Relaxed structures from a DFT study of these cases:
- bis(tert-butylimido)bis(dimethylamido)molybdenum adsorbed on a full inhibitor layer of butylphosphonic acid (bound by BuPO3H2 → PC4H10O3* + ½ H2; 5.9 per nm²) on bare Mo(110)
- the reaction Mo(NtBu)2(NMe2)2 → Mo(NtBu)2(NMe2)* + NMe2* (Mo(NtBu)2(NMe2)2 = bis(tert-butylimido)bis(dimethylamido)molybdenum) at a full inhibitor layer of butylphosphonic acid (bound by BuPO3H2 → PC4H10O3* + ½ H2; 5.9 per nm²) on bare Mo(110)
- the reaction [C4H9O3P]H* + Mo(NtBu)2(NMe2)2 → [C4H9O3P]Mo(NtBu)2(NMe2)* + HNMe2 (Mo(NtBu)2(NMe2)2 = bis(tert-butylimido)bis(dimethylamido)molybdenum) at a full inhibitor layer of butylphosphonic acid (bound by BuPO3H2 → PC4H10O3* + ½ H2; 5.9 per nm²) on bare Mo(110)
- the reaction Mo(NtBu)2(NMe2)2 → Mo(NtBu)(NMe2)2* + NtBu* (Mo(NtBu)2(NMe2)2 = bis(tert-butylimido)bis(dimethylamido)molybdenum) at a full inhibitor layer of butylphosphonic acid (bound by BuPO3H2 → PC4H10O3* + ½ H2; 5.9 per nm²) on bare Mo(110)
- bis(tert-butylimido)bis(dimethylamido)molybdenum adsorbed on a full inhibitor layer of butylphosphonic acid (bound by BuPO3H2 → PC4H10O3* + ½ H2; 5.9 per nm²), less one molecule per cell, on bare Mo(110)
- the reaction [C4H9O3P]H* + Mo(NtBu)2(NMe2)2 → [C4H9O3P]Mo(NtBu)2(NMe2)* + HNMe2 (Mo(NtBu)2(NMe2)2 = bis(tert-butylimido)bis(dimethylamido)molybdenum) at a full inhibitor layer of butylphosphonic acid (bound by BuPO3H2 → PC4H10O3* + ½ H2; 5.9 per nm²), less one molecule per cell, on bare Mo(110)
- the reaction Mo(NtBu)2(NMe2)2 → Mo(NtBu)(NMe2)2* + NtBu* (Mo(NtBu)2(NMe2)2 = bis(tert-butylimido)bis(dimethylamido)molybdenum) at a full inhibitor layer of butylphosphonic acid (bound by BuPO3H2 → PC4H10O3* + ½ H2; 5.9 per nm²), less one molecule per cell, on bare Mo(110)
- the reaction Mo(NtBu)2(NMe2)2 → Mo(NtBu)2(NMe2)* + NMe2* (Mo(NtBu)2(NMe2)2 = bis(tert-butylimido)bis(dimethylamido)molybdenum) at a full inhibitor layer of butylphosphonic acid (bound by BuPO3H2 → PC4H10O3* + ½ H2; 5.9 per nm²), less one molecule per cell, on bare Mo(110)

They can include metastable forms and reference structures, such as a clean host or a free molecule. Learned potentials proposed many of the starting structures, and made any amorphous part.

A slab (C48H120Mo89N4O27P9), relaxed in r2SCAN+rVV10 with the first 44 atoms held:
297
Lattice="12.9631 0 0 -6.1003 11.8623 0 0 0 37.5" pbc="T T F"
Mo 6.482 0 6
Mo 9.15 0.539 6
Mo 11.819 1.078 6
Mo 1.525 1.618 6
Mo 4.194 2.157 6
Mo 6.863 2.696 6
Mo 9.532 3.235 6
Mo -0.762 3.774 6
Mo 1.906 4.314 6
Mo 4.575 4.853 6
Mo 7.244 5.392 6
Mo -3.05 5.931 6
Mo -0.381 6.47 6
Mo 2.288 7.01 6
Mo 4.957 7.549 6
Mo 7.625 8.088 6
Mo -2.669 8.627 6
Mo 0 9.166 6
Mo 2.669 9.706 6
Mo 5.338 10.245 6
Mo -4.957 10.784 6
Mo -2.288 11.323 6
Mo 0 0 8.223
Mo 2.669 0.539 8.223
Mo 5.338 1.078 8.223
Mo 8.007 1.618 8.223
Mo 10.676 2.157 8.223
Mo 0.381 2.696 8.223
Mo 3.05 3.235 8.223
Mo 5.719 3.774 8.223
Mo 8.388 4.314 8.223
Mo -1.906 4.853 8.223
Mo 0.763 5.392 8.223
Mo 3.431 5.931 8.223
Mo 6.1 6.47 8.223
Mo 8.769 7.01 8.223
Mo -1.525 7.549 8.223
Mo 1.144 8.088 8.223
Mo 3.813 8.627 8.223
Mo 6.482 9.166 8.223
Mo -3.813 9.706 8.223
Mo -1.144 10.245 8.223
Mo 1.525 10.784 8.223
Mo 4.194 11.323 8.223
Mo 6.494 0.003 10.443
Mo 11.815 1.087 10.439
Mo -0.397 6.469 10.444
Mo 2.287 6.991 10.437
Mo -2.675 8.62 10.446
Mo 2.674 9.712 10.443
Mo -2.291 11.343 10.423
Mo 9.144 0.531 10.48
Mo 1.535 1.629 10.462
Mo 4.206 2.168 10.475
Mo 6.867 2.699 10.457
Mo 9.53 3.237 10.451
Mo -0.763 3.774 10.457
Mo 1.9 4.307 10.475
Mo 4.567 4.847 10.465
Mo 7.243 5.388 10.451
Mo -3.046 5.934 10.479
Mo 4.968 7.552 10.465
Mo 7.623 8.095 10.454
Mo 0.002 9.159 10.454
Mo 5.337 10.242 10.453
Mo -4.967 10.777 10.462
Mo 1.137 8.071 12.526
Mo -1.13 10.256 12.492
Mo 2.66 0.577 12.587
Mo 5.357 1.065 12.611
Mo 8.038 1.557 12.585
Mo 10.68 2.185 12.617
Mo 0.366 2.666 12.63
Mo 5.752 3.788 12.624
Mo -1.943 4.918 12.591
Mo 0.732 5.395 12.602
Mo 3.452 5.881 12.612
Mo 6.065 6.511 12.581
Mo 8.753 7.027 12.587
Mo 3.819 8.622 12.563
Mo -3.815 9.727 12.58
Mo 4.198 11.318 12.605
Mo -6.066 11.84 12.554
Mo 3.053 3.234 12.678
Mo 8.396 4.267 12.655
Mo -1.512 7.569 12.741
Mo 6.48 9.165 12.74
Mo 1.515 10.736 12.726
O -1.205 9.119 14.382
O 7.847 0.199 14.493
O 1.269 9.222 14.494
O 6.798 10.626 14.462
O 2.876 1.591 14.551
O 3.211 4.901 14.609
O -1.839 6.336 14.619
O 6.178 7.845 14.601
O 10.785 2.516 14.749
O 3.71 8.189 14.724
O 5.287 1.015 14.814
O 0.316 2.359 14.835
O 5.851 3.946 14.771
O 8.363 3.927 14.799
O 0.735 5.312 14.764
O 8.681 6.86 14.761
O -3.735 10.145 14.795
O 4.148 11.489 14.845
P -0.018 9.374 15.325
H 1.026 1.009 15.406
H 2.743 7.425 15.421
H -0.285 11.599 15.363
P 8.968 0.112 15.538
H -0.353 4.766 15.53
P 2.063 5.338 15.526
H 7.586 6.274 15.518
P -2.972 6.79 15.546
P 5.015 8.218 15.528
H -3.008 8.958 15.545
H 4.856 10.394 15.545
P -5.011 10.651 15.476
P 4.028 1.485 15.556
H 9.622 2.137 15.558
P -0.943 2.703 15.627
H 4.773 3.475 15.591
P 7.11 4.185 15.614
O 1.176 0.24 16.032
O -0.132 10.78 15.956
O 7.076 5.646 16.145
O 2.285 6.77 16.072
O 9.103 1.52 16.181
O 4.24 2.867 16.225
O -0.904 4.16 16.152
O -2.757 8.205 16.165
O 5.154 9.629 16.157
H -0.348 7.372 16.574
H 1.631 3.393 16.831
H 9.603 4.813 16.819
H 4.666 6.205 16.763
C 0.018 8.37 16.822
H 7.486 8.731 16.813
H 2.247 10.003 16.766
H -2.624 11.341 16.773
H 11.565 0.76 16.927
H 6.701 2.235 16.908
C 3.843 0.47 17.035
C 4.976 7.218 17.024
C 7.833 9.742 17.033
C 2.641 10.984 17.026
C 7.047 3.243 17.146
C 1.988 4.4 17.056
C 9.947 5.819 17.059
H 1.073 8.232 17.055
C 11.933 1.762 17.159
H 4.885 0.322 17.336
H -1.967 5.701 17.339
H 6.017 7.128 17.335
H -4.082 9.618 17.322
H 3.673 10.804 17.343
H 3.028 4.281 17.363
H 0.009 1.632 17.473
H 8.085 3.13 17.465
H -1.728 9.199 17.822
H 0.161 5.2 17.917
H 3.123 7.942 17.908
H 2.05 1.227 17.99
H 10.114 2.572 18.018
H 5.205 4.039 17.981
H 8.137 6.599 17.962
C -0.688 8.963 18.047
H 6.049 10.548 17.968
H 0.843 11.762 17.951
C 3.105 1.073 18.224
C 1.206 5.049 18.197
C 9.183 6.436 18.23
C 4.166 7.782 18.191
C 7.094 10.366 18.215
C 1.901 11.63 18.193
C 11.152 2.398 18.307
C 6.237 3.857 18.288
H -0.211 9.906 18.319
H 8.407 0.767 18.375
H 1.622 6.039 18.404
H -5.426 11.338 18.449
H 3.524 2.057 18.455
H -1.382 3.376 18.546
H -3.36 7.417 18.466
H 4.567 8.759 18.475
H 6.659 4.83 18.555
H -1.076 7.046 18.939
H 3.813 5.866 19.098
H 5.834 1.963 19.217
H 0.875 3.197 19.243
H 8.873 4.545 19.209
C -0.634 8.005 19.229
H 6.794 8.467 19.181
H -3.255 11.036 19.201
H 10.773 0.521 19.282
H 1.697 9.773 19.27
C 3.233 0.169 19.445
C 4.227 6.839 19.387
C 7.174 9.462 19.441
C 11.187 1.503 19.541
C 6.245 2.939 19.505
C 1.271 4.196 19.459
C 9.248 5.543 19.463
H 0.412 7.784 19.471
C 2.041 10.795 19.462
H 5.277 6.648 19.64
H 4.296 0.024 19.672
H 2.322 4.044 19.734
H -4.739 9.313 19.719
H 3.103 10.704 19.72
H 12.232 1.32 19.821
H 7.283 2.747 19.802
H -2.668 5.4 19.755
H -2.392 8.763 20.244
H 4.424 3.675 20.423
H -0.542 4.932 20.394
H 7.419 6.289 20.353
H 2.448 7.578 20.383
H 5.34 10.135 20.381
H 0.224 11.535 20.381
H 1.452 0.874 20.45
H 9.383 2.261 20.464
C -1.343 8.541 20.464
C 0.519 4.809 20.631
C 8.458 6.104 20.637
C 3.499 7.376 20.608
C 6.398 10.012 20.628
C 1.277 11.388 20.636
C 2.514 0.721 20.665
C 10.431 2.088 20.724
C 5.47 3.497 20.689
H -0.881 9.467 20.815
H 7.782 0.501 20.919
H 0.915 5.796 20.88
H 3.943 8.314 20.948
H 6.776 10.993 20.925
H 2.927 1.688 20.963
H 10.856 3.05 21.024
H 5.891 4.449 21.021
H 8.878 7.055 20.977
H -1.32 7.82 21.284
H 3.532 6.669 21.441
H 2.585 0.046 21.52
H 5.487 2.809 21.538
H 0.591 4.184 21.522
H 8.456 5.415 21.482
H 6.462 9.35 21.495
H 1.322 10.741 21.512
H 10.459 1.429 21.596
H 0.118 1.788 22.203
H 3.638 10.661 22.548
H 8.503 2.968 22.646
H 10.463 4.575 22.909
H 2.704 9.22 23
H -5.606 11.348 23.124
C 0.163 2.144 23.244
H -0.442 3.045 23.324
C 3.458 9.933 23.342
H 7.449 4.179 23.402
H 1.212 2.404 23.451
H 4.388 9.392 23.529
H 7.949 0.283 23.563
C 8.113 3.333 23.599
H 9.44 5.767 23.728
C 10.07 4.887 23.879
H 0.895 10.729 24.046
H 7.529 2.536 24.061
C -5.614 11.793 24.129
N -0.312 1.139 24.166
H 1.528 0.145 24.408
C 1.693 11.409 24.353
C 9.261 3.752 24.522
H -2.055 5.163 24.521
C 2.991 10.644 24.619
N 10.155 2.652 24.757
H 6.959 11.05 24.825
N 4.029 11.545 25.04
Mo 11.005 1.196 25.241
H 7.477 0.073 25.256
H 2.015 8.89 25.44
H 8.022 5.063 25.733
C 2.776 9.616 25.736
C 8.699 4.216 25.872
H 3.705 9.083 25.946
H 8.151 3.403 26.349
H 9.511 4.521 26.535
H 2.446 10.113 26.65
H -0.776 3.255 26.891
N 11.456 1.303 27.152
C -0.985 2.542 27.69
H 4.693 11.274 27.745
C 11.176 0.33 28.184
H -0.05 2.366 28.24
H 11.265 3.009 28.386
H 12.087 0.093 28.752
H 10.435 0.713 28.902

A slab (C48H120Mo89N4O27P9), relaxed in r2SCAN+rVV10 with the first 44 atoms held:
297
Lattice="12.9631 0 0 -6.1003 11.8623 0 0 0 37.5" pbc="T T F"
Mo 6.482 0 6
Mo 9.15 0.539 6
Mo 11.819 1.078 6
Mo 1.525 1.618 6
Mo 4.194 2.157 6
Mo 6.863 2.696 6
Mo 9.532 3.235 6
Mo -0.762 3.774 6
Mo 1.906 4.314 6
Mo 4.575 4.853 6
Mo 7.244 5.392 6
Mo -3.05 5.931 6
Mo -0.381 6.47 6
Mo 2.288 7.01 6
Mo 4.957 7.549 6
Mo 7.625 8.088 6
Mo -2.669 8.627 6
Mo 0 9.166 6
Mo 2.669 9.706 6
Mo 5.338 10.245 6
Mo -4.957 10.784 6
Mo -2.288 11.323 6
Mo 0 0 8.223
Mo 2.669 0.539 8.223
Mo 5.338 1.078 8.223
Mo 8.007 1.618 8.223
Mo 10.676 2.157 8.223
Mo 0.381 2.696 8.223
Mo 3.05 3.235 8.223
Mo 5.719 3.774 8.223
Mo 8.388 4.314 8.223
Mo -1.906 4.853 8.223
Mo 0.763 5.392 8.223
Mo 3.431 5.931 8.223
Mo 6.1 6.47 8.223
Mo 8.769 7.01 8.223
Mo -1.525 7.549 8.223
Mo 1.144 8.088 8.223
Mo 3.813 8.627 8.223
Mo 6.482 9.166 8.223
Mo -3.813 9.706 8.223
Mo -1.144 10.245 8.223
Mo 1.525 10.784 8.223
Mo 4.194 11.323 8.223
Mo 6.495 0.003 10.443
Mo 11.815 1.086 10.438
Mo -0.395 6.47 10.445
Mo 2.287 6.99 10.437
Mo -2.676 8.618 10.447
Mo 2.675 9.713 10.444
Mo -2.291 11.343 10.423
Mo 9.145 0.534 10.478
Mo 1.536 1.629 10.462
Mo 4.207 2.169 10.475
Mo 6.866 2.698 10.457
Mo 9.533 3.238 10.452
Mo -0.762 3.773 10.46
Mo 1.9 4.306 10.477
Mo 4.569 4.848 10.464
Mo 7.246 5.388 10.452
Mo -3.045 5.934 10.478
Mo 4.967 7.551 10.466
Mo 7.623 8.095 10.456
Mo 0.002 9.16 10.453
Mo 5.337 10.241 10.453
Mo -4.966 10.778 10.462
Mo 1.14 8.076 12.527
Mo -1.13 10.258 12.488
Mo 2.661 0.579 12.589
Mo 5.355 1.07 12.611
Mo 8.04 1.558 12.581
Mo 10.682 2.186 12.621
Mo 0.365 2.666 12.629
Mo 5.752 3.79 12.624
Mo -1.943 4.923 12.592
Mo 0.727 5.398 12.602
Mo 3.448 5.882 12.609
Mo 6.064 6.514 12.584
Mo 8.751 7.03 12.589
Mo 3.819 8.623 12.565
Mo -3.816 9.728 12.579
Mo 4.198 11.323 12.606
Mo -6.067 11.842 12.551
Mo 3.055 3.234 12.678
Mo 8.396 4.267 12.651
Mo -1.516 7.571 12.738
Mo 6.479 9.167 12.741
Mo 1.515 10.74 12.722
O -1.208 9.125 14.378
O 7.846 0.202 14.49
O 2.88 1.612 14.549
O 1.264 9.23 14.491
O 6.804 10.635 14.46
O 3.214 4.924 14.608
O -1.845 6.344 14.623
O 6.176 7.857 14.606
O 3.711 8.227 14.735
O 5.286 1.024 14.817
O 0.318 2.377 14.84
O 10.788 2.536 14.753
O 5.858 3.963 14.771
O 8.37 3.952 14.801
O 0.738 5.335 14.766
O 8.678 6.879 14.763
O -3.725 10.172 14.79
O 4.149 11.498 14.844
P -0.022 9.382 15.324
H 1.015 1.033 15.403
H 2.747 7.45 15.423
H -0.292 11.609 15.363
P 8.966 0.119 15.535
H -0.349 4.785 15.534
P 2.067 5.361 15.525
H 7.582 6.294 15.523
P -2.976 6.804 15.548
P 5.018 8.239 15.535
H -3 8.972 15.541
P -5.004 10.671 15.472
P 4.028 1.501 15.559
H 9.625 2.145 15.555
P -0.94 2.721 15.633
H 4.782 3.489 15.59
P 7.116 4.204 15.616
H 4.867 10.412 15.554
O 1.172 0.261 16.025
O -0.14 10.788 15.954
O 7.077 5.664 16.149
O 2.291 6.792 16.072
O 9.1 1.529 16.175
O 4.247 2.883 16.224
O -0.899 4.179 16.156
O -2.757 8.221 16.163
O 5.17 9.649 16.165
H -0.349 7.379 16.573
H 1.639 3.413 16.823
H 9.6 4.83 16.826
H 4.668 6.225 16.769
C 0.016 8.377 16.82
H 7.502 8.751 16.811
H 2.247 10.009 16.761
H -2.628 11.36 16.782
H 11.559 0.78 16.932
H 6.707 2.253 16.908
C 3.838 0.489 17.041
C 4.978 7.238 17.029
C 7.848 9.763 17.029
C 2.64 10.991 17.023
C 7.054 3.26 17.146
C 1.997 4.419 17.05
C 9.944 5.837 17.064
H 1.072 8.24 17.051
C 11.929 1.781 17.165
H 4.88 0.343 17.344
H -1.968 5.719 17.338
H 6.02 7.148 17.337
H -4.066 9.639 17.314
H 3.672 10.81 17.338
H 3.038 4.298 17.353
H 0.002 1.648 17.487
H 8.092 3.146 17.467
H -1.728 9.201 17.829
H 0.174 5.215 17.925
H 3.127 7.955 17.923
H 2.04 1.243 17.989
H 10.108 2.617 17.995
H 5.219 4.083 17.967
H 8.138 6.606 17.987
C -0.686 8.97 18.047
H 6.07 10.572 17.975
H 0.843 11.764 17.955
C 3.096 1.098 18.226
C 1.219 5.061 18.198
C 9.189 6.453 18.241
C 4.173 7.801 18.2
C 7.116 10.382 18.216
C 1.902 11.633 18.193
C 11.138 2.423 18.304
C 6.243 3.877 18.285
H -0.211 9.915 18.315
H 8.407 0.77 18.376
H 3.509 2.087 18.446
H 1.638 6.049 18.41
H -3.359 7.44 18.465
H 4.571 8.781 18.479
H -5.399 11.349 18.459
H -1.385 3.394 18.553
H 6.681 4.839 18.568
H -1.067 7.056 18.949
H 3.832 5.887 19.116
H 5.794 1.982 19.188
H 0.886 3.203 19.231
H 8.901 4.57 19.243
C -0.621 8.015 19.232
H 6.802 8.476 19.154
H -3.251 11.07 19.226
H 10.71 0.551 19.268
H 1.692 9.776 19.27
C 1.296 4.196 19.45
C 4.247 6.861 19.397
C 7.196 9.461 19.428
C 3.23 0.209 19.458
C 11.131 1.527 19.537
C 6.216 2.947 19.491
C 9.285 5.569 19.479
H 0.427 7.793 19.465
C 2.049 10.794 19.459
H 5.3 6.673 19.641
H 4.293 0.074 19.688
H 2.35 4.029 19.703
H -2.621 5.426 19.738
H -4.716 9.293 19.693
H 3.114 10.691 19.702
H 12.166 1.33 19.845
H 7.245 2.736 19.806
H -2.367 8.786 20.257
H 9.309 2.303 20.41
H 4.394 3.713 20.38
H -0.491 4.928 20.438
H 7.478 6.281 20.442
H 2.475 7.597 20.41
H 5.393 10.191 20.379
H 0.253 11.548 20.411
H 1.443 0.913 20.463
C -1.318 8.56 20.469
C 0.576 4.8 20.644
C 3.529 7.401 20.624
C 6.438 9.992 20.634
C 1.31 11.395 20.645
C 2.507 0.769 20.674
C 10.35 2.125 20.697
C 5.429 3.509 20.665
C 8.537 6.139 20.675
H -0.848 9.484 20.813
H 7.829 0.506 20.912
H 0.98 5.784 20.894
H 2.915 1.742 20.961
H 10.77 3.088 21
H 5.864 4.449 21.016
H 8.94 7.113 20.964
H 3.974 8.342 20.954
H 6.868 10.929 20.999
H -1.292 7.842 21.293
H 2.588 0.102 21.535
H 5.414 2.811 21.506
H 0.671 4.166 21.526
H 8.602 5.477 21.54
H 3.574 6.696 21.459
H 6.447 9.274 21.457
H 1.37 10.751 21.524
H 10.35 1.473 21.575
H -0.193 1.97 22.149
H 4.151 10.693 22.523
H 8.479 3.23 22.688
H -1.297 4.097 22.97
H 3.225 9.286 23.083
H 7.576 0.961 23.25
C 0.057 1.75 23.198
H 0.072 0.67 23.33
H 6.984 3.989 23.267
C 3.56 10.292 23.35
H 1.071 2.138 23.375
H 2.686 10.929 23.487
C 7.976 3.642 23.565
H 6.285 9.832 23.693
H 6.067 1.657 23.865
H 8.553 4.496 23.925
C -0.953 3.796 23.97
C 7.086 1.368 24.135
N -0.895 2.355 24.103
H 0.037 4.245 24.131
H 5.358 8.389 24.145
C 5.635 9.4 24.455
C 4.386 10.269 24.638
C 7.869 2.574 24.661
H -1.638 4.224 24.704
H 7.037 0.587 24.896
N 9.196 2.184 25.046
N 4.815 11.605 24.963
Mo 10.778 1.464 25.292
H 6.196 9.339 25.389
H 6.151 3.474 25.635
H 3.213 8.706 25.584
C 3.536 9.729 25.794
C 7.165 3.159 25.892
H 2.652 10.355 25.933
H 7.713 4.025 26.267
H 7.109 2.414 26.687
H 4.111 9.733 26.721
H 12.673 0.239 27.18
N 11.238 1.769 27.181
H 9.821 3.263 27.549
C 12.245 0.978 27.856
C 10.6 2.714 28.072
H 0.099 1.613 28.227
H -1.636 3.435 28.472
H 11.817 0.451 28.721
H 10.147 2.199 28.932

A slab (C44H110Mo89N4O24P8), relaxed in r2SCAN+rVV10 with the first 44 atoms held:
279
Lattice="12.9631 0 0 -6.1003 11.8623 0 0 0 35" pbc="T T F"
Mo 6.482 0 6
Mo 9.15 0.539 6
Mo 11.819 1.078 6
Mo 1.525 1.618 6
Mo 4.194 2.157 6
Mo 6.863 2.696 6
Mo 9.532 3.235 6
Mo -0.762 3.774 6
Mo 1.906 4.314 6
Mo 4.575 4.853 6
Mo 7.244 5.392 6
Mo -3.05 5.931 6
Mo -0.381 6.47 6
Mo 2.288 7.01 6
Mo 4.957 7.549 6
Mo 7.625 8.088 6
Mo -2.669 8.627 6
Mo 0 9.166 6
Mo 2.669 9.706 6
Mo 5.338 10.245 6
Mo -4.957 10.784 6
Mo -2.288 11.323 6
Mo 0 0 8.223
Mo 2.669 0.539 8.223
Mo 5.338 1.078 8.223
Mo 8.007 1.618 8.223
Mo 10.676 2.157 8.223
Mo 0.381 2.696 8.223
Mo 3.05 3.235 8.223
Mo 5.719 3.774 8.223
Mo 8.388 4.314 8.223
Mo -1.906 4.853 8.223
Mo 0.763 5.392 8.223
Mo 3.431 5.931 8.223
Mo 6.1 6.47 8.223
Mo 8.769 7.01 8.223
Mo -1.525 7.549 8.223
Mo 1.144 8.088 8.223
Mo 3.813 8.627 8.223
Mo 6.482 9.166 8.223
Mo -3.813 9.706 8.223
Mo -1.144 10.245 8.223
Mo 1.525 10.784 8.223
Mo 4.194 11.323 8.223
Mo -0.76 3.767 10.449
Mo 4.57 4.864 10.421
Mo 7.241 5.376 10.437
Mo 2.288 7.012 10.437
Mo 4.952 7.551 10.447
Mo 7.632 8.092 10.431
Mo -2.666 8.621 10.445
Mo 5.347 10.246 10.444
Mo -2.284 11.326 10.446
Mo 6.49 0.007 10.489
Mo 9.155 0.53 10.5
Mo 11.815 1.078 10.469
Mo 1.525 1.613 10.45
Mo 4.198 2.151 10.45
Mo 6.879 2.698 10.485
Mo 9.526 3.228 10.485
Mo 1.896 4.316 10.463
Mo 9.916 5.912 10.462
Mo -0.391 6.476 10.455
Mo -0.001 9.167 10.481
Mo 2.668 9.722 10.47
Mo -4.956 10.794 10.456
Mo 5.723 3.82 12.517
Mo 8.785 6.977 12.488
Mo 2.724 0.599 12.588
Mo 5.262 1.119 12.643
Mo 0.422 2.661 12.625
Mo 2.997 3.302 12.565
Mo -1.904 4.877 12.583
Mo 0.732 5.435 12.611
Mo 3.483 5.918 12.585
Mo 6.024 6.457 12.574
Mo 1.153 8.095 12.572
Mo 3.805 8.613 12.602
Mo 6.562 9.106 12.558
Mo -3.868 9.71 12.614
Mo -1.138 10.281 12.56
Mo 4.262 11.287 12.645
Mo 6.872 11.794 12.639
Mo 8.058 1.584 12.657
Mo 10.738 2.19 12.67
Mo 8.363 4.308 12.74
Mo -1.587 7.55 12.737
Mo 1.466 10.802 12.757
O 5.497 2.599 14.413
O 6.415 7.822 14.396
O -1.371 8.956 14.414
O 3.29 4.845 14.523
O 8.466 5.856 14.477
O 8.015 2.93 14.573
O -1.995 6.106 14.601
O 1.135 9.09 14.599
O 7.893 0.016 14.672
O 0.574 2.433 14.821
O 0.844 5.432 14.842
O 4.003 8.436 14.842
O -3.841 9.95 14.802
O 4.244 11.321 14.762
O 2.493 0.643 14.906
H 1.847 1.422 14.934
O 10.989 2.387 14.871
O -5.881 11.511 14.967
H -0.405 11.309 15.224
P 6.671 3.019 15.31
H 6.991 5.138 15.272
P 9.658 6.22 15.39
H 3.034 7.472 15.444
H -3.591 8.441 15.435
P -0.188 9.215 15.353
P -4.449 11.21 15.382
P 2.23 5.381 15.491
P 5.397 8.282 15.454
H -0.178 4.722 15.62
H 6.093 10.379 15.551
P 3.022 11.694 15.578
P -0.691 2.631 15.661
H 9.895 1.791 15.765
O 6.487 4.499 15.83
O -3.526 7.637 16.021
O -0.405 10.661 15.97
O 2.581 6.792 16.052
O 5.881 9.594 16.138
O -0.68 4.079 16.24
O 9.375 1.167 16.366
H -0.503 7.159 16.384
H 6.677 1.02 16.518
H 9.52 4.151 16.489
H 5.046 6.191 16.502
H 2.445 9.598 16.527
C 6.59 2.066 16.814
H 1.893 3.403 16.77
C 9.678 5.174 16.848
C 5.445 7.15 16.834
C -0.211 8.139 16.781
H 11.979 0.616 16.876
C 2.83 10.532 16.938
H 4.434 2.152 16.995
C 2.275 4.401 16.997
H 6.515 7.001 17.02
C -0.645 1.618 17.146
H 0.829 8.028 17.098
H 3.342 4.288 17.218
H -2.256 5.199 17.205
H 3.866 10.333 17.234
H -3.039 10.907 17.186
C -4.098 11.196 17.15
H 0.414 1.54 17.407
H 7.479 2.297 17.405
H 1.968 0.37 17.498
C 5.317 2.28 17.632
H -2.135 8.646 17.636
H 7.692 5.346 17.71
H 8.083 9.265 17.713
H 0.502 5.199 17.93
H 3.705 7.844 17.908
H 0.99 11.173 17.862
H 5.292 3.309 18.013
C 8.732 5.515 18.001
C -1.096 8.55 17.959
H 6.979 10.589 18.001
H 10.495 2.257 18.106
C 4.756 7.625 18.111
C -4.931 10.303 18.06
C 2.029 11.006 18.148
C 1.548 5.025 18.189
H 8.828 6.575 18.26
H -0.781 9.531 18.333
H 5.156 0.282 18.385
C 11.554 2.157 18.351
H 1.986 6.005 18.406
H 8.52 0.106 18.496
H 5.217 8.557 18.456
H -1.044 3.157 18.604
H -1.259 6.533 18.667
C 5.263 1.293 18.794
H 4.451 5.625 18.836
H 8.989 3.6 18.944
H 1.727 9.024 18.931
C -0.997 7.516 19.076
H 1.268 3.14 19.184
C 9.058 4.658 19.222
C 4.85 6.576 19.211
H 11.328 0.239 19.3
H 6.224 1.307 19.321
H 3.168 1.581 19.284
C 2.067 10.001 19.296
C 1.616 4.15 19.434
H 5.905 6.394 19.441
H 0.048 7.434 19.396
H 10.105 4.823 19.504
C -4.474 10.387 19.509
C 11.709 1.237 19.555
H 3.104 9.853 19.623
H -3.42 10.093 19.578
H 2.66 4.042 19.743
H -0.186 1.106 19.772
C 4.142 1.572 19.78
H -4.519 11.43 19.842
H -2.936 7.823 19.998
H 7.653 8.475 20.096
H 7.118 4.666 20.195
H 0.176 10.615 20.164
H 4.275 2.545 20.262
H -0.26 4.799 20.31
H 3.046 7.144 20.271
C -1.879 7.807 20.279
C 8.157 4.926 20.417
C 7.635 9.521 20.423
H 6.591 9.851 20.403
C 4.109 6.985 20.475
C 1.208 10.432 20.477
H 4.107 0.815 20.566
H 9.915 1.787 20.648
C 0.791 4.696 20.592
H 8.182 5.98 20.705
H -1.641 8.777 20.726
C 10.999 1.762 20.794
H 1.146 5.683 20.899
H 4.507 7.923 20.869
H 1.585 11.358 20.921
H 11.324 2.78 21.029
H -1.754 7.046 21.053
H 8.467 4.339 21.285
H 4.193 6.231 21.26
H 1.186 9.671 21.26
H 0.842 4.038 21.463
H 7.969 9.562 21.461
H 1.404 1.068 21.591
H 11.209 1.139 21.665
H -3.046 11.085 21.846
H 4.447 10.843 21.87
H 6.679 7.538 22.264
H -3.756 7.728 22.511
H 3.185 9.761 22.483
H 4.894 9.295 22.601
C 1.351 1.133 22.689
C 4.197 10.131 22.659
C -3.118 11.246 22.932
H 0.348 1.455 22.965
H 2.064 1.912 22.999
H 6.731 5.981 23.108
H 3.761 0.109 23.209
C 6.643 7.062 23.245
N -4.433 11.725 23.303
H 9.802 0.901 23.37
H 9.245 6.175 23.362
H -2.896 10.3 23.427
C 9.131 7.254 23.49
H 5.673 7.277 23.697
H 2.364 11.75 23.937
C 4.303 10.786 24.038
C 9.506 0.163 24.116
H -3.015 7.62 24.116
C 7.777 7.582 24.134
N 7.681 9.009 24.283
N 5.675 11.183 24.264
Mo 7.354 10.714 24.522
H 2.849 9.483 24.994
H 9.579 0.623 25.103
H 4.524 8.895 25.07
C 3.892 9.783 25.123
H 7.763 5.853 25.447
C 7.687 6.94 25.524
H 6.735 7.193 25.994
H 4.008 10.228 26.113
H 8.493 7.303 26.163
H -3.517 9.902 26.427
N -5.222 11.127 26.408
H 12.201 0.521 26.74
C -4.101 10.528 27.101
C 0.085 0.104 27.28
H -3.434 11.297 27.514
H 0.682 0.934 27.681
H -4.443 9.902 27.939
H 6.569 11.393 28.14
